Relaxed structures: Fm-3m BaO(100) on F-43m NbRuSb(100)

5 cells of BaO(100) on 4 of NbRuSb(100), with [031] along [01-1]; the film is strained by −0.3% and −0.3% in the plane and +0.4% along its normal. The learned potential PET-MAD placed the film on the substrate, for up to three pairs of terminations. DFT then relaxed up to 6 Å on each side of the interface, with the rest of the substrate held and the rest of the film rigid, and the same atoms of each slab alone.

The interface (35 Ba, 32 Nb, 35 O, 32 Ru and 32 Sb atoms), relaxed in r2SCAN+rVV10:
166
Lattice="0 8.6973 0 -8.6973 0 0 0 0 56" pbc="T T F"
Ru -2.172 0.009 6.539
Ru -6.521 4.357 6.539
Sb -8.448 0.006 7.568
Sb -4.594 0.005 7.566
Sb -4.099 4.355 7.568
Sb -0.246 4.354 7.566
Nb -2.174 2.02 7.856
Nb -6.521 2.331 7.855
Nb -6.523 6.369 7.856
Nb -2.172 6.679 7.855
Ru -8.695 2.178 9.278
Ru -4.348 2.177 9.279
Ru -4.346 6.527 9.278
Ru 0.001 6.526 9.279
Nb -8.682 0.001 10.779
Nb -4.362 0.001 10.78
Sb -6.521 2.184 10.83
Sb -2.171 2.167 10.83
Nb -4.333 4.349 10.779
Nb -0.014 4.35 10.78
Sb -6.52 6.516 10.83
Sb -2.172 6.533 10.83
Ru -6.523 0 12.331
Ru -2.174 0 12.331
Ru -6.523 4.349 12.331
Ru -2.174 4.349 12.331
Sb -4.349 0 13.868
Sb 0 0 13.868
Nb -6.523 2.174 13.868
Nb -2.174 2.174 13.868
Sb -4.349 4.349 13.868
Sb 0 4.349 13.868
Nb -6.523 6.523 13.868
Nb -2.174 6.523 13.868
Ru -4.349 2.174 15.405
Ru 0 2.174 15.405
Ru -4.349 6.523 15.405
Ru 0 6.523 15.405
Nb -4.349 0 16.943
Nb 0 0 16.943
Sb -6.523 2.174 16.943
Sb -2.174 2.174 16.943
Nb -4.349 4.349 16.943
Nb 0 4.349 16.943
Sb -6.523 6.523 16.943
Sb -2.174 6.523 16.943
Ru -6.523 0 18.48
Ru -2.174 0 18.48
Ru -6.523 4.349 18.48
Ru -2.174 4.349 18.48
Sb -4.349 0 20.018
Sb 0 0 20.018
Nb -6.523 2.174 20.018
Nb -2.174 2.174 20.018
Sb -4.349 4.349 20.018
Sb 0 4.349 20.018
Nb -6.523 6.523 20.018
Nb -2.174 6.523 20.018
Ru -4.349 2.174 21.555
Ru 0 2.174 21.555
Ru -4.349 6.523 21.555
Ru 0 6.523 21.555
Nb -4.349 0 23.093
Nb 0 0 23.093
Sb -6.523 2.174 23.093
Sb -2.174 2.174 23.093
Nb -4.349 4.349 23.093
Nb 0 4.349 23.093
Sb -6.523 6.523 23.093
Sb -2.174 6.523 23.093
Ru -6.523 0 24.63
Ru -2.174 0 24.63
Ru -6.523 4.349 24.63
Ru -2.174 4.349 24.63
Sb -8.695 4.353 26.129
Sb -4.349 8.686 26.15
Sb -0.002 8.693 26.13
Nb -6.537 2.181 26.174
Nb -2.164 2.168 26.174
Sb -4.348 4.361 26.151
Nb -6.529 6.517 26.21
Nb -2.167 6.529 26.21
Ru -0.003 2.175 27.619
Ru -4.352 2.174 27.705
Ru 0.001 6.522 27.652
Ru -4.348 6.524 27.769
Nb -4.534 0.018 29.134
Nb -4.165 4.339 29.136
Nb -8.68 4.369 29.149
Nb -0.025 8.672 29.151
Sb -2.176 1.997 29.286
Sb -6.528 2.354 29.288
Sb -6.542 6.411 29.44
Sb -2.153 6.632 29.437
Ru -6.984 0.11 30.629
Ru -1.723 4.238 30.633
O -7.63 0.392 32.591
O -1.093 3.96 32.596
Ba -0.016 6.527 32.673
Ba -1.862 1.29 32.767
Ba -6.874 3.061 32.764
Ba -3.673 4.865 32.994
Ba -5.061 8.18 32.999
O -4.363 2.178 33.141
O -6.175 5.597 33.189
O -2.555 7.453 33.187
O -1.687 1.37 35.547
O -7.048 2.98 35.546
Ba -7.845 0.427 35.557
Ba -0.889 3.924 35.555
O -3.47 4.784 35.611
O -0.018 6.525 35.644
O -5.264 8.263 35.614
Ba -4.368 2.176 35.673
Ba -6.178 5.645 35.701
Ba -2.556 7.401 35.7
O -7.846 0.436 38.413
Ba -1.758 1.306 38.413
O -4.367 2.175 38.413
Ba -6.976 3.045 38.413
O -0.888 3.915 38.413
Ba -3.498 4.784 38.413
O -6.107 5.654 38.413
Ba -0.019 6.524 38.413
O -2.628 7.394 38.413
Ba -5.237 8.263 38.413
Ba -7.846 0.436 41.184
O -1.758 1.306 41.184
Ba -4.367 2.175 41.184
O -6.976 3.045 41.184
Ba -0.888 3.915 41.184
O -3.498 4.784 41.184
Ba -6.107 5.654 41.184
O -0.019 6.524 41.184
Ba -2.628 7.394 41.184
O -5.237 8.263 41.184
O -7.846 0.436 43.954
Ba -1.758 1.306 43.954
O -4.367 2.175 43.954
Ba -6.976 3.045 43.954
O -0.888 3.915 43.954
Ba -3.498 4.784 43.954
O -6.107 5.654 43.954
Ba -0.019 6.524 43.954
O -2.628 7.394 43.954
Ba -5.237 8.263 43.954
Ba -7.844 0.439 46.738
Ba -4.365 2.178 46.738
Ba -0.887 3.917 46.738
Ba -6.105 5.657 46.738
Ba -2.626 7.396 46.738
O -1.768 1.307 46.797
O -6.987 3.046 46.797
O -3.508 4.786 46.797
O -0.029 6.525 46.797
O -5.247 8.265 46.797
O -7.85 0.424 49.334
O -4.372 2.164 49.334
O -0.893 3.903 49.334
O -6.111 5.643 49.334
O -2.632 7.382 49.334
Ba -1.759 1.302 49.475
Ba -6.977 3.042 49.475
Ba -3.498 4.781 49.475
Ba -0.02 6.52 49.475
Ba -5.238 8.26 49.475

The strained slab of Fm-3m BaO(100) alone (35 Ba and 35 O atoms), relaxed in r2SCAN+rVV10:
70
Lattice="0 8.6973 0 -8.6973 0 0 0 0 30.24" pbc="T T F"
Ba -1.766 1.306 6.835
Ba -6.984 3.046 6.835
Ba -3.505 4.785 6.835
Ba -0.026 6.525 6.835
Ba -5.245 8.264 6.835
O -7.855 0.434 6.975
O -4.376 2.173 6.975
O -0.897 3.913 6.975
O -6.115 5.652 6.975
O -2.636 7.392 6.975
O -1.766 1.307 9.488
O -6.985 3.046 9.488
O -3.506 4.786 9.488
O -0.027 6.525 9.488
O -5.245 8.265 9.488
Ba -7.853 0.437 9.569
Ba -4.374 2.176 9.569
Ba -0.895 3.916 9.569
Ba -6.114 5.655 9.569
Ba -2.635 7.395 9.569
O -7.851 0.438 12.35
Ba -1.763 1.308 12.35
O -4.372 2.177 12.35
Ba -6.982 3.047 12.35
O -0.893 3.917 12.35
Ba -3.503 4.787 12.35
O -6.112 5.656 12.35
Ba -0.024 6.526 12.35
O -2.633 7.396 12.35
Ba -5.242 8.265 12.35
Ba -7.851 0.438 15.12
O -1.763 1.308 15.12
Ba -4.372 2.177 15.12
O -6.982 3.047 15.12
Ba -0.893 3.917 15.12
O -3.503 4.787 15.12
Ba -6.112 5.656 15.12
O -0.024 6.526 15.12
Ba -2.633 7.396 15.12
O -5.242 8.265 15.12
O -7.851 0.438 17.89
Ba -1.763 1.308 17.89
O -4.372 2.177 17.89
Ba -6.982 3.047 17.89
O -0.893 3.917 17.89
Ba -3.503 4.787 17.89
O -6.112 5.656 17.89
Ba -0.024 6.526 17.89
O -2.633 7.396 17.89
Ba -5.242 8.265 17.89
Ba -7.849 0.441 20.674
O -1.773 1.309 20.733
Ba -4.371 2.18 20.674
O -6.992 3.048 20.733
Ba -0.892 3.92 20.674
O -3.513 4.788 20.733
Ba -6.11 5.659 20.674
O -0.034 6.527 20.733
Ba -2.631 7.399 20.674
O -5.252 8.267 20.733
O -7.856 0.426 23.271
O -4.377 2.166 23.271
O -0.898 3.905 23.271
O -6.116 5.645 23.271
O -2.637 7.384 23.271
Ba -1.764 1.304 23.411
Ba -6.982 3.044 23.411
Ba -3.504 4.783 23.411
Ba -0.025 6.523 23.411
Ba -5.243 8.262 23.411
